Relaxed structures: Cmcm YSi(001) on Pnma NiSi(011)

3 cells of YSi(001) on 2 of NiSi(011), with [3-10] along [11-1]; the film is strained by +1.1% and −2.9% in the plane and +0.2% along its normal. The learned potential PET-MAD placed the film on the substrate, for up to three pairs of terminations. DFT then relaxed up to 6 Å on each side of the interface, with the rest of the substrate held and the rest of the film rigid, and the same atoms of each slab alone.

The interface (40 Ni, 58 Si and 18 Y atoms), relaxed in r2SCAN+rVV10:
116
Lattice="5.109 6.486 0 -5.109 6.486 0 0 0 38.4" pbc="T T F"
Si 0.875 1.439 7.075
Si -3.428 4.678 7.067
Si 1.681 4.678 7.067
Si 0.875 7.925 7.075
Ni -0.001 3.39 7.798
Ni -2.555 6.631 7.799
Ni 2.554 6.631 7.799
Ni -0.001 9.876 7.798
Ni 0.07 5.998 8.038
Ni -2.623 9.242 8.044
Ni 2.486 9.242 8.044
Ni 0.07 12.484 8.038
Si -0.932 1.446 8.72
Si -1.622 4.692 8.718
Si 3.487 4.692 8.718
Si -0.932 7.932 8.72
Si 0.937 2.918 9.783
Si -3.492 6.159 9.782
Si 1.617 6.159 9.782
Si 0.937 9.404 9.783
Ni -0.052 4.851 10.516
Ni -2.502 8.094 10.516
Ni 2.607 8.094 10.516
Ni -0.052 11.337 10.516
Ni 0.027 1.036 10.843
Ni -2.58 4.28 10.846
Ni 2.529 4.28 10.846
Ni 0.027 7.522 10.843
Si -0.921 2.966 11.627
Si -1.632 6.21 11.626
Si 3.477 6.21 11.626
Si -0.921 9.451 11.627
Si 0.914 4.574 12.569
Si -3.469 7.817 12.569
Si 1.64 7.817 12.569
Si 0.914 11.06 12.569
Ni -2.513 3.276 13.345
Ni -0.041 6.519 13.345
Ni 5.068 6.519 13.345
Ni -2.513 9.762 13.345
Ni 0.041 2.69 13.695
Ni -2.596 5.933 13.695
Ni 2.513 5.933 13.695
Ni 0.041 9.176 13.695
Si -0.914 4.635 14.471
Si -1.64 7.878 14.471
Si 3.469 7.878 14.471
Si -0.914 11.121 14.471
Si 1.707 2.994 15.434
Si 0.908 6.213 15.424
Si -4.145 6.288 15.403
Si 1.606 9.512 15.421
Ni -0.001 1.732 16.194
Ni -2.512 4.957 16.244
Ni -0.035 8.146 16.233
Ni 2.577 4.934 16.262
Ni 0.072 4.309 16.49
Ni 2.44 7.615 16.523
Ni 0.059 10.896 16.507
Ni -2.532 7.606 16.586
Si 4.149 6.339 17.141
Si -1.656 3.045 17.194
Si -0.869 6.227 17.361
Si -1.444 9.537 17.416
Si 1.604 4.5 18.337
Si -4.147 7.673 18.254
Si 1.567 10.875 18.349
Si 0.785 7.793 18.434
Ni -0.056 3.126 18.864
Ni 2.563 6.447 18.933
Ni -2.495 6.338 18.987
Ni -0.04 12.224 19.043
Ni -2.595 9.039 19.225
Ni 2.543 8.984 19.172
Ni 0.015 5.844 19.51
Ni -0.069 9.627 19.578
Si -0.831 1.215 19.927
Si -1.615 4.326 20.036
Si 3.404 4.726 20.209
Si -1.341 7.684 20.531
Y 1.48 7.645 21.519
Y 1.228 3.292 21.589
Y -3.85 5.528 21.553
Si -0.767 5.641 21.83
Si -0.764 9.696 21.853
Si -0.84 1.187 22.195
Y 3.619 5.392 23.722
Si 0.749 5.51 23.69
Y -1.452 7.672 23.723
Si 0.756 9.823 23.69
Si 0.83 1.165 23.78
Y -1.484 3.439 23.769
Y 1.452 7.663 25.64
Si -0.767 1.175 25.66
Y 1.431 3.349 25.66
Y -3.678 5.492 25.663
Si -0.777 5.526 25.674
Si -0.771 9.807 25.677
Si 0.797 1.182 27.577
Y -1.397 3.34 27.596
Si 0.797 5.506 27.577
Y 3.712 5.502 27.596
Y -1.397 7.664 27.596
Si 0.797 9.83 27.577
Si -0.727 1.182 29.53
Y 1.48 3.343 29.514
Y -3.629 5.505 29.514
Si -0.727 5.506 29.53
Y 1.48 7.667 29.514
Si -0.727 9.83 29.53
Y -1.326 3.344 31.441
Y 3.783 5.506 31.441
Y -1.326 7.668 31.441
Si 0.684 1.181 31.457
Si 0.684 5.505 31.457
Si 0.684 9.829 31.457

The strained slab of Cmcm YSi(001) alone (18 Si and 18 Y atoms), relaxed in r2SCAN+rVV10:
36
Lattice="5.109 6.486 0 -5.109 6.486 0 0 0 23.04" pbc="T T F"
Si -0.694 1.204 6.644
Si -0.694 5.528 6.644
Si -0.694 9.852 6.644
Y 1.314 3.366 6.673
Y -3.795 5.528 6.673
Y 1.314 7.69 6.673
Si 0.685 1.204 8.588
Y -1.49 3.366 8.604
Si 0.685 5.528 8.588
Y 3.619 5.528 8.604
Y -1.49 7.69 8.604
Si 0.685 9.852 8.588
Y 1.391 3.367 10.52
Y -3.719 5.529 10.52
Y 1.39 7.691 10.52
Si -0.818 1.204 10.563
Si -0.818 5.528 10.563
Si -0.818 9.852 10.563
Si 0.761 1.206 12.464
Y -1.433 3.364 12.482
Si 0.761 5.53 12.464
Y 3.676 5.526 12.482
Y -1.434 7.688 12.482
Si 0.761 9.854 12.464
Si -0.764 1.207 14.417
Y 1.444 3.367 14.401
Y -3.665 5.529 14.401
Si -0.763 5.531 14.417
Y 1.444 7.691 14.401
Si -0.763 9.855 14.417
Si 0.647 1.205 16.344
Y -1.362 3.368 16.328
Si 0.647 5.529 16.344
Y 3.747 5.53 16.328
Y -1.362 7.692 16.328
Si 0.647 9.853 16.344
